Relaxed structures: amorphous SiO2/HfO2 with an oxide layer of 75% Nd and 25% Hg

Each slab has the added oxide between SiO2 below and HfO2 above. Learned potentials melted, quenched and relaxed it. DFT then relaxed only its middle, for up to 12 steps.

A slab (Hf24Hg2Nd6O107Si24), relaxed in r2SCAN:
163
Lattice="10.5 0 0 0 10.5 0 0 0 29" pbc="T T F"
O 8.537 1.519 5.154
O 7.627 9.33 5.19
O 7.318 6.586 5.256
O 8.149 4.062 5.429
O 9.685 7.836 5.386
O 0.241 3.421 5.497
O 1.026 5.926 5.66
Si 9.214 2.897 5.813
O 5.529 4.662 5.801
Si 8.112 7.9 5.821
Si 7.677 0.293 5.885
O 2.837 4.144 6.048
Si 7.079 5.138 5.991
Si 0.442 7.311 6.239
O 6.146 0.677 6.318
Si 1.261 4.443 6.298
O 1.574 8.473 6.505
Si 4.309 4.074 6.727
O 4.557 2.524 7.039
O 8.451 0.153 7.303
O 9.367 2.627 7.411
O 7.882 7.853 7.441
Si 5.653 1.527 7.638
O 7.405 5.312 7.582
O 10.353 6.924 7.69
O 3.285 7.091 7.803
O 0.984 4.418 7.918
Si 2.449 8.462 7.888
Si 8.473 1.536 8.171
O 7.002 2.208 8.241
O 4.376 4.827 8.161
O 3.362 9.729 8.236
Si 7.291 6.694 8.431
O 5.745 7.101 8.579
Si 4.351 6.326 8.737
O 5.328 0.595 8.915
Si 10.385 7.778 9.107
O 1.385 8.408 9.118
Si 1.188 4.059 9.478
O 9.264 8.834 9.453
Si 4.149 10.209 9.55
O 8.891 1.187 9.685
O 2.151 2.771 9.746
O 10.19 3.709 10.024
O 7.717 6.592 9.98
O 4.073 6.498 10.312
O 10.252 6.66 10.314
O 1.796 5.237 10.426
O 4.874 8.998 10.372
O 3.312 0.587 10.55
O 0.778 0.907 10.948
Nd 7.468 9.127 10.896
Si 2.219 1.688 10.986
Si 9.675 1.036 11.109
Si 8.884 6.445 11.16
Si 4.055 7.819 11.282
Si 9.821 3.782 11.605
O 2.659 8.39 11.681
O 8.757 4.972 11.813
O 9.18 10.22 11.819
O 9.253 2.337 12.027
Si 1.647 5.398 12.074
O 8.598 7.629 12.179
Hg 5.908 1.87 12.299
Hg 4.56 3.986 12.271
O 2.615 2.204 12.431
O 0.729 4.026 12.381
O 5.133 7.499 12.475
Nd 0.615 8.843 12.59
O 3.154 5.431 12.665
O 6.287 10.306 12.692
O 0.812 6.509 12.877
O 0.434 0.332 13.886
Si 4.863 7.533 14.086
Si 6.646 10.093 14.276
Nd 1.363 2.44 14.445
O 8.207 10.249 14.437
O 3.462 8.073 14.565
O 6.13 8.535 14.652
O 6.998 2.936 14.759
O 10.123 4.173 14.774
O 2.504 4.686 14.896
O 5.315 6.202 14.945
O 0.425 8.444 14.924
O 5.853 0.635 15.25
Nd 0.729 6.193 15.371
Hf 9.887 10.116 15.416
O 4.407 2.811 15.588
Si 5.922 2.217 15.739
Hf 8.625 3.544 15.765
O 2.371 0.611 15.915
O 9.689 1.687 15.975
Hf 3.94 4.97 16.346
O 8.121 5.459 16.325
Hf 6.82 7.08 16.293
O 8.389 8.456 16.281
Nd 3.272 8.957 16.682
O 1.528 2.99 16.824
O 2.665 6.335 17.04
Hf 3.245 1.787 17.26
O 6.402 2.531 17.284
O 5.637 5.535 17.433
O 5.415 7.996 17.408
O 10.343 10.21 17.572
O 4.454 0.19 17.692
O 9.298 3.544 17.726
O 10.258 6.777 17.659
Hf 0.066 1.984 17.826
O 3.889 3.657 17.939
Hf 8.91 8.744 18.185
Hf 8.868 5.379 18.445
O 7.659 7.151 18.478
O 1.947 1.236 18.677
O 7.524 10.036 18.677
O 2.178 8.758 18.758
Hf 5.638 3.567 19.026
Nd 1.476 6.599 19.186
Hf 5.773 6.754 19.188
Hf 5.7 10.334 19.216
O 7.156 4.849 19.376
Hf 0.985 10.169 19.455
O 10.121 1.382 19.722
O 5.1 1.713 19.782
O 4.605 5.233 19.846
O 10.13 8.626 19.829
O 10.186 5.208 19.859
O 4.968 8.563 19.855
O 0.858 3.353 21.472
O 6.105 3.358 21.452
O 0.856 6.858 21.475
O 6.104 6.862 21.454
O 0.858 10.36 21.474
O 6.103 10.369 21.45
O 3.576 3.36 21.656
O 8.83 3.355 21.66
O 3.574 6.862 21.652
O 8.831 6.859 21.662
O 3.574 10.361 21.654
O 8.83 10.358 21.658
Hf 4.693 1.611 21.934
Hf 4.692 5.112 21.935
Hf 4.691 8.613 21.933
Hf 9.948 1.607 21.954
Hf 9.945 5.107 21.957
Hf 9.947 8.61 21.957
Hf 7.353 3.356 23.041
Hf 7.354 6.86 23.041
Hf 7.354 10.36 23.039
Hf 2.112 3.358 23.054
Hf 2.113 6.859 23.055
Hf 2.113 10.359 23.055
O 0.817 1.611 23.431
O 6.061 1.616 23.411
O 0.816 5.109 23.431
O 6.06 5.113 23.408
O 0.817 8.611 23.432
O 6.061 8.618 23.404
O 3.262 1.608 23.472
O 8.503 1.606 23.473
O 3.26 5.111 23.47
O 8.5 5.106 23.472
O 3.261 8.609 23.471
O 8.501 8.61 23.474

A slab (Hf24Hg2Nd6O107Si24), relaxed in r2SCAN:
163
Lattice="10.5 0 0 0 10.5 0 0 0 29" pbc="T T F"
O 0.289 7.352 5.209
O 8.168 8.371 5.208
O 5.524 9.154 5.339
O 7.539 0.433 5.368
O 8.546 5.795 5.417
O 2.95 8.216 5.414
O 7.878 3.098 5.743
Si 9.219 7.242 5.742
Si 7.068 9.426 5.809
O 3.415 0.221 6.07
O 9.895 1.526 6.136
O 10.325 4.081 6.114
Si 1.636 7.568 6.136
Si 4.06 9.236 6.069
Si 8.265 1.59 6.245
Si 8.732 4.411 6.236
O 1.94 2.366 6.263
Si 0.412 2.685 6.679
O 2.099 6.208 6.908
Si 2.875 1.327 7.114
O 1.203 8.597 7.325
O 9.375 7.399 7.359
O 7.112 9.356 7.441
O 4.313 8.902 7.62
O 7.849 1.303 7.823
O 4.19 2.051 7.759
O 8.316 4.594 7.78
Si 10.303 8.498 8.123
O 9.588 9.929 8.073
O 1.874 0.763 8.303
O 0.317 2.795 8.308
O 5.764 4.244 8.309
O 3.12 4.274 8.334
Si 2.657 5.803 8.383
Si 8.041 10.284 8.409
Si 4.426 3.384 8.662
Si 7.172 4.768 8.82
O 3.954 6.67 8.839
O 7.103 6.354 9.009
Si 4.243 8.232 9.095
Si 1.003 1.729 9.295
O 1.524 5.997 9.48
O 10.021 8.19 9.737
O 5.669 8.281 9.842
O 7.905 9.924 9.975
O 3.263 8.839 10.225
O 4.698 3.285 10.319
O 7.302 4.031 10.271
Si 6.485 7.006 10.338
O 10.38 1.194 10.37
O 1.861 2.491 10.503
Si 8.825 8.776 10.69
Si 5.873 4.18 11.111
O 5.67 5.828 11.135
O 7.819 7.525 11.132
Si 0.525 2.198 11.551
Nd 1.34 5.472 11.611
O 10.3 3.627 11.772
Si 2.9 8.607 11.821
O 1.315 8.96 11.756
O 9.343 9.283 12.141
O 3.03 7.129 12.472
O 6.036 3.655 12.585
O 2.87 4.252 12.727
O 5.981 8.855 12.748
O 1.13 1.465 12.816
Si 0.18 8.578 12.815
O 3.564 9.781 12.768
Nd 3.514 2.094 12.87
O 10.441 6.954 12.932
Hg 8.325 3.787 13.008
Hg 7.372 7.538 13.598
O 5.408 0.796 13.675
Si 4.986 9.726 13.671
O 8.995 2.181 14.182
O 0.491 9.084 14.314
Nd 3.717 5.526 14.356
Nd 0.144 0.888 14.9
O 4.494 3.224 14.919
O 5.896 5.913 14.897
O 2.549 1.535 15.1
Nd 7.06 1.552 15.203
O 4.763 9.187 15.206
Nd 0.072 6.922 15.411
O 8.237 7.169 15.537
O 8.595 10.244 15.499
O 1.654 5.258 15.597
O 8.161 4.614 15.731
Si 7.192 5.918 15.79
Si 3.804 2.129 15.91
O 4.976 1.13 16.45
O 3.365 3.048 17.237
Hf 4.707 9.607 17.201
O 10.275 3.198 17.331
O 2.977 8.329 17.27
O 10.399 8.372 17.289
O 10.452 0.449 17.432
O 7.386 0.92 17.365
O 6.699 5.969 17.396
O 6.729 3.381 17.549
O 3.414 5.581 17.507
O 10.241 5.723 17.461
O 6.649 8.852 17.455
Hf 8.513 9.761 17.452
O 3.008 0.324 17.59
Hf 1.502 4.466 17.57
Hf 8.619 4.326 17.796
Hf 5.041 4.42 17.953
Hf 1.458 9.575 17.982
Hf 3.215 7.042 18.939
Hf 3.284 1.718 19.025
Hf 6.771 1.812 19.003
Hf 10.301 1.807 18.97
O 1.602 2.921 19.027
Hf 10.196 7.055 19.009
Hf 6.685 7.354 18.972
O 8.522 8.205 19.023
O 4.849 8.252 18.994
O 5.097 0.471 19.31
O 8.575 2.925 19.256
O 4.915 3.017 19.316
O 1.519 5.633 19.312
O 8.609 0.382 19.431
O 8.531 5.667 19.395
O 1.473 8.164 19.387
O 1.479 0.425 19.532
O 5.11 5.75 19.456
O 3.287 1.577 21.099
O 6.783 1.574 21.098
O 10.287 1.572 21.098
O 3.279 6.825 21.094
O 6.786 6.823 21.096
O 10.289 6.822 21.096
O 3.285 4.299 21.289
O 6.787 4.297 21.29
O 10.286 4.294 21.285
O 6.786 9.547 21.288
O 10.286 9.546 21.287
O 3.286 9.551 21.29
Hf 1.537 0.167 21.581
Hf 5.037 0.168 21.582
Hf 8.537 0.165 21.58
Hf 1.535 5.416 21.578
Hf 5.035 5.415 21.577
Hf 8.537 5.414 21.578
Hf 3.285 2.831 22.682
Hf 6.785 2.829 22.681
Hf 10.286 2.83 22.68
Hf 3.284 8.079 22.678
Hf 6.785 8.08 22.678
Hf 10.286 8.079 22.679
O 8.535 1.538 23.05
O 5.032 6.79 23.045
O 8.537 6.788 23.048
O 1.536 1.539 23.053
O 5.037 1.54 23.055
O 1.533 3.981 23.107
O 5.035 3.981 23.107
O 8.537 3.98 23.108
O 1.535 6.788 23.052
O 1.534 9.23 23.108
O 5.036 9.23 23.107
O 8.535 9.229 23.107

A slab (Hf24Hg2Nd6O107Si24), relaxed in r2SCAN:
163
Lattice="10.5 0 0 0 10.5 0 0 0 30" pbc="T T F"
O 8.62 4.161 5.481
O 0.747 5.16 5.639
O 5.714 4.137 5.674
O 2.702 7.331 5.767
O 5.277 7.773 5.953
O 3.892 2.138 6.101
O 7.341 6.293 6.09
Si 7.195 4.681 6.152
Si 10.064 4.243 6.301
O 3.81 9.864 6.278
O 3.202 4.806 6.389
Si 2.022 5.938 6.356
Si 4.367 3.67 6.524
Si 3.845 8.242 6.521
O 0.061 2.708 6.65
O 7.486 8.92 6.739
Si 6.628 7.547 6.807
O 9.301 0.423 6.92
Si 3.911 0.792 7.059
Si 8.727 9.537 7.571
O 7.202 4.192 7.689
O 1.394 6.51 7.739
O 9.757 8.275 7.653
Si 9.943 1.676 7.774
O 9.688 4.899 7.752
O 2.667 0.768 8.07
O 5.21 1.019 8.055
O 4.679 3.568 8.113
O 3.847 7.892 8.125
O 6.277 7.185 8.374
Si 0.535 7.675 8.459
Si 8.517 4.153 8.609
O 8.979 2.593 8.726
O 1.433 8.998 8.703
O 0.371 0.977 8.906
Si 5.148 2.332 9.042
O 8.257 10.079 9.021
Si 1.675 0.043 9.107
Si 4.896 7.31 9.232
O 4.136 5.983 9.826
O 10.488 7.052 9.844
O 6.515 2.683 9.859
O 8.276 5.078 9.865
O 4.085 1.997 10.198
O 2.227 0.095 10.587
O 5.324 8.062 10.622
Si 8.353 10.122 10.647
O 9.867 9.777 11.072
O 1.8 5.635 11.154
Si 3.443 5.598 11.265
Si 0.475 6.542 11.29
O 7.91 1.059 11.374
Si 7.021 2.43 11.385
Si 8.246 5.243 11.445
O 7.432 9.058 11.441
Si 4.147 2.537 11.712
O 3.885 4.093 11.673
O 7.148 6.38 11.828
Si 6.415 7.855 11.822
O 7.811 3.743 11.946
O 9.737 5.672 11.947
Si 2.517 0.239 12.156
O 0.788 7.872 12.197
O 5.666 2.19 12.3
O 2.998 1.767 12.547
O 3.941 6.479 12.469
Si 0.01 9.29 12.503
O 3.616 9.73 12.646
O 1.021 0.064 12.842
O 6.042 8.099 13.443
O 9.243 9.181 13.511
Hg 10.263 2.096 13.933
Nd 3.583 7.985 13.98
O 8.181 2.166 14.321
Nd 7.151 0.077 14.418
O 0.83 8.771 14.688
Hg 6.633 6.378 14.774
O 1.555 2.617 15.072
Si 9.67 8.697 15.156
O 8.814 7.269 15.261
O 3.526 9.892 15.482
O 8.854 10.051 15.733
O 6.404 4.818 16.105
O 6.181 1.333 16.167
Nd 3.473 1.499 16.155
O 9.059 4.56 16.223
O 2.893 7.256 16.165
Hf 7.641 3.082 16.281
O 0.84 5.468 16.396
Hf 1.891 8.93 16.413
Hf 0.354 3.517 16.525
O 10.31 8.364 16.773
O 9.432 2.118 16.91
O 1.752 0.422 17.147
Hf 9.614 6.417 17.061
Nd 2.656 5.686 17.954
Nd 9.761 10.443 17.982
O 4.789 6.792 18.139
O 1.409 3.517 18.183
O 7.244 3.492 18.215
O 7.804 9.11 18.306
O 4.441 4.194 18.364
O 8.039 6.376 18.409
Nd 6.159 0.168 18.54
O 3.852 1.537 18.546
Hf 6.175 5.383 18.547
O 1.451 8.881 18.461
O 4.222 9.385 18.567
O 0.295 6.429 18.81
Hf 2.562 0.028 19.044
O 8.331 1.1 19.227
O 0.894 1.03 19.667
Hf 4.452 2.959 19.94
Hf 4.469 7.868 19.927
Hf 7.814 7.959 19.884
Hf 0.843 2.922 20.038
O 2.773 6.722 19.978
Hf 7.744 2.702 20.062
Hf 1.006 7.755 20.077
O 5.965 1.642 20.207
O 6.169 6.652 20.177
O 6.123 4.134 20.445
O 9.667 8.741 20.401
O 2.622 3.691 20.547
O 9.563 3.696 20.469
O 6.177 9.154 20.47
O 2.623 9.246 20.616
O 0.874 2.676 22.176
O 4.372 2.681 22.173
O 7.881 2.676 22.175
O 0.877 7.925 22.183
O 4.376 7.929 22.181
O 7.885 7.924 22.184
O 0.875 5.203 22.376
O 4.377 5.207 22.369
O 7.878 5.204 22.373
O 0.873 10.453 22.379
O 4.374 10.455 22.373
O 7.877 10.451 22.377
Hf 2.626 4.093 22.657
Hf 6.126 4.094 22.656
Hf 9.627 4.091 22.661
Hf 2.623 9.341 22.666
Hf 6.125 9.342 22.665
Hf 9.627 9.339 22.67
Hf 0.874 1.43 23.764
Hf 4.373 1.431 23.758
Hf 7.875 1.428 23.762
Hf 0.877 6.676 23.768
Hf 4.378 6.677 23.763
Hf 7.88 6.675 23.767
O 2.623 2.726 24.132
O 6.123 2.724 24.128
O 9.624 2.724 24.137
O 2.625 7.973 24.14
O 6.128 7.973 24.137
O 9.63 7.971 24.146
O 2.625 0.285 24.188
O 6.123 0.284 24.186
O 9.623 0.282 24.192
O 2.63 5.53 24.185
O 6.127 5.531 24.184
O 9.626 5.529 24.189

A slab (Hf24Hg2Nd6O107Si24), relaxed in r2SCAN:
163
Lattice="10.5 0 0 0 10.5 0 0 0 29" pbc="T T F"
O 6.755 5.609 5.142
O 3.919 6.022 5.132
O 9.316 6.219 5.149
O 10.026 8.776 5.148
O 8.464 3.611 5.316
O 1.366 6.71 5.314
O 8.96 0.891 5.531
Si 8.218 5.173 5.715
Si 10.4 7.28 5.716
O 2.693 2.35 5.829
Si 5.292 5.45 5.815
O 5.055 3.831 5.883
O 0.951 0.298 5.996
Si 9.948 10.167 5.998
Si 8.991 2.382 6.235
Si 2.692 6.386 6.166
O 4.995 1.237 6.523
Si 4.161 2.634 6.5
O 0.071 2.704 6.508
Si 1.38 1.749 6.594
O 3.12 7.67 7.06
O 5.299 9.043 7.134
O 5.401 6.365 7.182
O 2.547 5.173 7.259
O 8.339 5.241 7.334
O 10.437 7.407 7.347
O 9.418 9.768 7.497
Si 5.199 0.071 7.649
O 8.08 2.36 7.589
Si 4.609 7.704 7.717
O 3.86 3.095 8.023
O 1.715 1.569 8.158
Si 9.597 8.398 8.347
O 6.625 0.3 8.357
O 3.906 0.121 8.628
Si 3.162 4.442 8.587
O 8.208 7.57 8.616
Si 8.342 5.941 8.775
Si 7.46 1.601 8.889
Si 2.861 1.189 9.317
O 4.707 7.449 9.306
O 6.887 5.7 9.52
O 6.403 2.642 9.598
O 1.959 4.204 9.623
O 4.524 4.793 9.579
O -0.001 8.562 9.645
O 9.462 5.353 9.732
O 8.592 1.076 9.896
Si 5.473 6.201 10.078
O 3.872 2.181 10.212
Si 5.126 3.189 10.428
O 1.964 0.586 10.509
Si 1.795 4.243 11.27
Si 10.346 8.429 11.267
Si 9.425 5.48 11.386
Si 8.968 0.71 11.465
O 5.342 6.518 11.608
Hg 3.631 9.13 11.649
O 9.573 7.066 11.678
O 9.306 9.621 11.656
O 10.349 1.464 11.846
O 0.328 4.72 11.777
O 5.351 3.74 11.877
O 2.805 5.288 11.858
Si 1.459 1.243 11.963
O 1.963 2.809 12.003
O 1.293 8.447 11.962
O 8.277 4.796 12.188
Hg 5.724 0.033 12.387
O 7.766 1.169 12.404
Hf 4.373 5.556 13.125
O 1.988 0.363 13.156
Nd 7.145 3.458 13.712
O 5.724 1.53 13.92
O 3.632 7.127 14.117
Nd 1.721 8.723 14.245
Nd 0.602 4.408 14.357
O 3.152 4.224 14.549
O 5.702 5.196 14.52
O 9.283 3.16 14.626
O 0.546 6.695 14.806
Si 5.572 1.364 15.524
O 0.468 9.985 15.587
Nd 9.53 1.226 15.762
O 4.048 1.93 15.783
O 1.426 2.706 15.841
Si 3.01 3.15 15.775
O 1.383 6.07 15.87
O 6.629 2.541 16.027
O 5.972 10.372 16.03
Nd 4.078 6.174 16.201
O 3.037 4.07 17.192
O 2.661 7.875 17.436
O 8.022 0.986 17.647
O 5.259 7.652 17.642
O 0.027 1.373 17.807
O 5.46 4.735 17.81
O 7.975 4.691 17.837
Nd 1.364 9.831 17.779
O 2.66 1.22 17.898
O 0.307 4.577 17.91
O 10.433 7.922 17.867
O 7.74 8.116 17.88
Hf 1.204 6.435 18.037
Hf 6.655 9.921 17.989
O 5.489 1.22 18.148
Hf 6.733 2.932 18.088
Hf 1.454 2.827 18.191
Hf 6.808 6.338 18.339
O 2.922 6.144 19.201
Hf 4.032 8.012 19.26
Hf 3.965 1.026 19.396
Hf 9.263 1.077 19.405
Hf 4.147 4.512 19.414
Hf 9.358 4.592 19.396
Hf 9.196 8.188 19.428
O 8.188 2.826 19.518
O 2.977 9.71 19.5
O 8.068 9.922 19.602
O 2.908 2.944 19.657
O 5.444 9.638 19.653
O 5.526 3.013 19.84
O 8.203 6.361 19.762
O 0.089 9.871 19.799
O 0.202 2.854 19.868
O 0.218 6.32 19.853
O 5.444 6.342 19.884
O 4.291 1.091 21.504
O 9.541 1.096 21.502
O 4.295 4.591 21.504
O 9.544 4.597 21.503
O 4.297 8.097 21.507
O 9.548 8.089 21.505
O 1.566 1.09 21.698
O 6.816 1.092 21.701
O 1.57 4.591 21.7
O 6.82 4.593 21.698
O 1.575 8.091 21.698
O 6.822 8.09 21.7
Hf 0.452 2.841 21.985
Hf 5.702 2.842 21.988
Hf 0.454 6.342 21.988
Hf 5.705 6.341 21.989
Hf 0.455 9.839 21.985
Hf 5.703 9.84 21.989
Hf 3.037 1.09 23.087
Hf 8.287 1.092 23.086
Hf 3.037 4.589 23.088
Hf 8.289 4.592 23.088
Hf 3.041 8.09 23.09
Hf 8.291 8.09 23.088
O 1.888 2.839 23.514
O 4.329 2.841 23.456
O 7.139 2.843 23.515
O 9.579 2.844 23.454
O 1.891 6.341 23.518
O 4.332 6.339 23.457
O 7.142 6.341 23.517
O 9.583 6.341 23.46
O 1.89 9.839 23.514
O 4.332 9.842 23.462
O 7.141 9.84 23.515
O 9.581 9.843 23.453

A slab (Hf24Hg2Nd6O107Si24), relaxed in r2SCAN:
163
Lattice="10.5 0 0 0 10.5 0 0 0 29" pbc="T T F"
O 10.09 9.16 5.03
O 9.346 1.275 5.114
O 10.116 6.56 5.099
O 9.196 4.045 5.245
O 2.081 8.043 5.339
Si 0.441 7.893 5.611
O 7.469 5.895 5.78
Si 9.2 10.285 5.806
Si 9.087 5.543 5.891
O 4.703 9.292 5.929
O 7.614 9.796 5.902
Si 9.341 2.633 6.035
O 5.853 1.203 6.096
O 4.55 5.86 6.086
Si 3.198 8.731 6.411
Si 6.062 10.117 6.441
O 5.995 3.833 6.557
Si 6.083 5.442 6.553
O 0.166 2.857 6.937
Si 6.465 2.39 7.039
O 8.076 2.392 7.014
O 2.293 9.936 7.006
O 10.027 10.475 7.211
Si 3.392 6.002 7.287
O 0.282 7.858 7.253
O 1.754 5.787 7.354
O 9.614 5.577 7.467
O 3.493 7.612 7.564
Si 1.002 10.329 7.905
O 6.267 6.156 7.996
Si 0.398 6.431 8.063
O 6.15 9.936 8.058
O 3.85 4.76 8.257
O 1.461 1.271 8.486
Si 0.568 2.601 8.479
O 6.029 2.026 8.557
O 1.452 3.779 9.075
Si 6.278 0.57 9.227
O 9.703 2.345 9.315
O 0.997 9.444 9.303
Si 2.985 4.128 9.52
Si 6.631 6.33 9.554
O 0.271 6.547 9.659
O 8.201 6.675 9.688
O 7.745 0.576 9.938
O 3.717 2.733 9.891
O 5.022 0.409 10.227
O 5.754 7.524 10.24
Si 9.052 1.4 10.447
O 6.389 4.978 10.465
Si 9.464 6.285 10.613
O 2.506 0.521 10.835
Si 3.874 1.432 10.783
O 2.848 5.077 10.775
Si 1.119 10.134 10.768
O 10.226 0.43 11.005
O 9.479 4.74 11.091
O 8.697 2.306 11.722
Si 5.47 7.703 11.847
O 9.369 7.187 11.94
Si 6.335 4.98 12.1
O 1.311 9.29 12.139
O 3.893 7.455 12.232
O 4.183 1.595 12.349
Si 9.053 3.767 12.326
O 5.719 9.135 12.499
O 6.362 6.534 12.567
O 5.042 4.234 12.677
O 7.55 4.202 12.838
Nd 3.119 5.409 12.897
Nd 3.591 9.821 12.912
O 10.106 3.776 13.518
Si 9.555 7.375 13.544
O 7.231 0.535 13.825
O 0.665 7.241 13.768
O 9.039 8.953 13.797
Hg 0.285 0.018 13.897
Nd 5.726 2.376 14.08
O 8.727 6.399 14.544
Si 7.928 9.859 14.656
O 4.597 0.47 14.815
Hg 1.991 1.819 14.839
O 1.931 5.359 15.032
O 3.286 8.652 15.019
O 3.573 3.181 15.099
O 4.914 5.68 15.352
Hf 1.81 7.343 15.45
O 6.867 8.868 15.421
Nd 10.175 4.763 15.585
O 8.898 0.123 15.735
O 7.318 2.882 15.757
Hf 4.931 9.396 15.927
O 0.111 7.524 16.28
O 10.436 2.461 16.409
Hf 3.54 4.722 16.41
Nd 7.001 6.581 16.45
Hf 8.414 1.808 16.864
O 2.682 6.586 17.159
O 5.129 7.681 17.18
O 9.062 5.831 17.508
O 4.319 10.001 17.682
O 1.726 4.181 17.788
O 4.826 4.211 17.799
O 8.515 8.577 18.055
O 1.606 8.755 18.128
O 8.934 3.275 18.203
Hf 10.212 7.623 18.201
O 7.306 0.837 18.304
Hf 0.576 2.543 18.39
Hf 3.552 8.017 18.391
O 10.129 0.759 18.84
O 2.173 1.387 18.841
O 6.89 5.99 18.873
Hf 8.611 4.888 19.327
Hf 8.47 10.011 19.401
Nd 5.206 0.561 19.49
Hf 5.276 4.954 19.541
O 0.082 6.187 19.536
Hf 1.456 10.208 19.539
Hf 1.895 5.157 19.594
O 3.607 6.416 19.611
O 0.154 3.7 20.011
O 10.287 8.979 20.012
O 3.345 9.314 20.022
O 6.868 3.749 20.065
O 3.401 3.86 20.103
O 6.727 9.372 20.08
O 1.619 5.041 21.673
O 5.135 5.038 21.675
O 8.623 5.044 21.676
O 1.624 10.294 21.676
O 5.135 10.288 21.68
O 8.635 10.293 21.677
O 1.624 2.518 21.866
O 5.127 2.512 21.864
O 8.625 2.517 21.868
O 1.629 7.768 21.862
O 5.132 7.765 21.868
O 8.63 7.766 21.873
Hf 3.376 3.631 22.154
Hf 6.876 3.635 22.159
Hf 10.373 3.636 22.157
Hf 3.38 8.884 22.159
Hf 6.883 8.884 22.162
Hf 10.38 8.888 22.16
Hf 1.625 1.051 23.258
Hf 5.128 1.05 23.259
Hf 8.627 1.05 23.259
Hf 1.626 6.301 23.253
Hf 5.129 6.298 23.256
Hf 8.629 6.298 23.26
O 3.377 5.008 23.618
O 6.878 5.008 23.632
O 10.374 5.01 23.628
O 3.377 10.259 23.627
O 6.884 10.26 23.631
O 10.38 10.26 23.633
O 3.376 2.2 23.684
O 6.873 2.201 23.688
O 10.375 2.202 23.686
O 3.377 7.448 23.684
O 6.877 7.45 23.69
O 10.383 7.451 23.686

A slab (Hf24Hg2Nd6O107Si24), relaxed in r2SCAN:
163
Lattice="10.5 0 0 0 10.5 0 0 0 29" pbc="T T F"
O 8.869 8.301 5.099
O 10.175 5.834 5.22
O 6.502 7.397 5.346
O 6.655 10.052 5.349
O 0.759 0.532 5.356
O 0.396 3.266 5.402
O 6.299 2.237 5.485
O 8.28 4 5.5
O 0.887 8.255 5.661
Si 7.415 8.677 5.743
Si 10.03 7.358 5.787
Si 9.808 4.388 5.895
O 5.803 4.938 5.898
Si 6.811 3.659 6.092
Si 0.844 1.93 6.207
Si 6.358 0.833 6.33
Si 0.954 9.727 6.342
Si 6.037 6.415 6.541
O 2.39 1.992 6.77
O 4.859 0.7 7.046
O 2.43 9.941 7.01
O 7.738 0.859 7.229
O 4.779 7.23 7.183
O 10.222 1.77 7.407
O 9.678 7.114 7.35
O 7.6 8.695 7.386
O 10.159 9.803 7.364
Si 3.263 0.778 7.48
O 9.866 4.404 7.509
O 6.827 3.411 7.688
O 7.197 6.24 7.7
Si 9.21 0.554 7.876
Si 8.287 7.394 8.118
O 2.878 5.903 8.251
O 4.265 3.652 8.507
Si 3.914 7.117 8.526
O 1.498 3.738 8.785
Si 5.779 4.106 8.913
Si 2.925 4.446 9.031
Si 10.483 4.368 8.97
O 3.292 0.894 9.073
O 3.558 8.437 9.287
O 5.263 5.766 9.353
O 8.964 0.449 9.459
O 0.25 5.865 9.553
O 9.352 3.554 9.744
O 8.796 7.579 9.652
O 0.935 8.415 10.077
Si 10.325 7.202 10.314
O 6.201 3.428 10.351
Si 2.501 8.526 10.602
Si 3.218 0.995 10.672
O 3.003 4.487 10.692
Hg 8.125 9.752 10.843
O 2.036 2.053 11.02
Hg 9.736 2.122 11.115
O 2.736 10.028 11.209
O 4.656 1.463 11.298
O 2.903 7.308 11.503
Si 1.952 3.583 11.642
Si 5.788 2.577 11.72
O 0.5 4.178 11.815
Nd 4.827 6.087 11.81
O 10.178 7.082 11.901
O 7.079 1.873 12.457
O 9.545 0.713 12.622
O 7.334 6.192 12.588
O 8.098 8.822 12.646
O 5.098 3.704 12.678
O 5.51 8.09 12.663
O 2.587 3.366 13.087
Si 7.011 7.706 13.118
Nd 9.407 5.133 13.294
Nd 10.435 8.835 13.44
Si 8.39 1.56 13.513
O 4.342 5.787 14.032
O 9.034 2.93 14.065
Si 4.821 4.267 14.267
Si 2.099 3.505 14.629
O 9.7 7.016 14.608
O 1.656 8.278 14.588
O 8.193 0.524 14.735
O 1.146 4.833 14.697
O 6.983 7.73 14.764
O 6.271 4.068 14.857
O 3.666 3.544 15.236
O 1.443 2.184 15.257
O 5.142 10.38 15.295
Nd 4.637 7.882 15.47
Hf 1.235 6.661 15.64
Hf 8.394 7.318 16.2
Hf 6.842 0.151 16.274
O 8.362 5.203 16.294
Nd 3.249 0.74 16.398
O 6.889 2.119 16.442
Nd 9.928 1.987 16.558
O 2.905 6.326 16.636
O 8.666 9.223 16.681
Hf 6.665 4.078 16.8
O 5.62 5.937 16.851
O 10.411 6.797 17.084
O 3.521 9.121 17.067
O 0.943 0.373 17.23
O 6.258 8.938 17.376
O 0.458 3.958 17.474
O 5.035 3.747 18.1
Hf 9.409 5.32 18.126
Hf 4.064 5.644 18.097
O 8.039 0.648 18.174
O 4.812 0.832 18.152
O 8.194 3.598 18.26
O 8.24 7.056 18.33
Hf 8.097 9.07 18.754
Hf 4.63 9.174 18.787
O 2.462 1.884 19
O 4.453 7.24 19.047
Hf 1.104 0.199 19.187
O 10.307 1.922 19.294
Hf 1.197 3.474 19.264
Hf 4.535 2.316 19.43
Hf 8.195 2.003 19.592
O 2.988 4.422 19.613
O 9.887 9.653 19.674
O 2.843 9.777 19.72
O 10.114 4.641 19.839
O 6.461 9.559 19.804
O 6.39 2.515 20.065
O 1.179 0.701 21.387
O 4.682 0.696 21.386
O 8.187 0.7 21.39
O 4.684 5.946 21.396
O 8.19 5.949 21.395
O 1.182 5.951 21.399
O 1.185 3.424 21.595
O 4.682 3.42 21.584
O 8.187 3.422 21.59
O 1.186 8.671 21.587
O 4.687 8.669 21.581
O 8.19 8.671 21.584
Hf 2.935 4.538 21.882
Hf 6.434 4.537 21.876
Hf 9.936 4.54 21.883
Hf 2.937 9.786 21.866
Hf 6.438 9.787 21.87
Hf 9.938 9.79 21.873
Hf 1.184 1.948 22.977
Hf 4.683 1.948 22.972
Hf 8.184 1.951 22.977
Hf 1.187 7.205 22.982
Hf 4.688 7.202 22.976
Hf 8.189 7.203 22.977
O 2.932 0.655 23.338
O 6.434 0.655 23.343
O 9.934 0.658 23.347
O 6.439 5.907 23.347
O 2.936 3.097 23.409
O 6.431 3.097 23.399
O 9.934 3.099 23.409
O 2.937 5.909 23.353
O 9.936 5.91 23.357
O 6.438 8.349 23.398
O 2.94 8.352 23.4
O 9.938 8.354 23.404
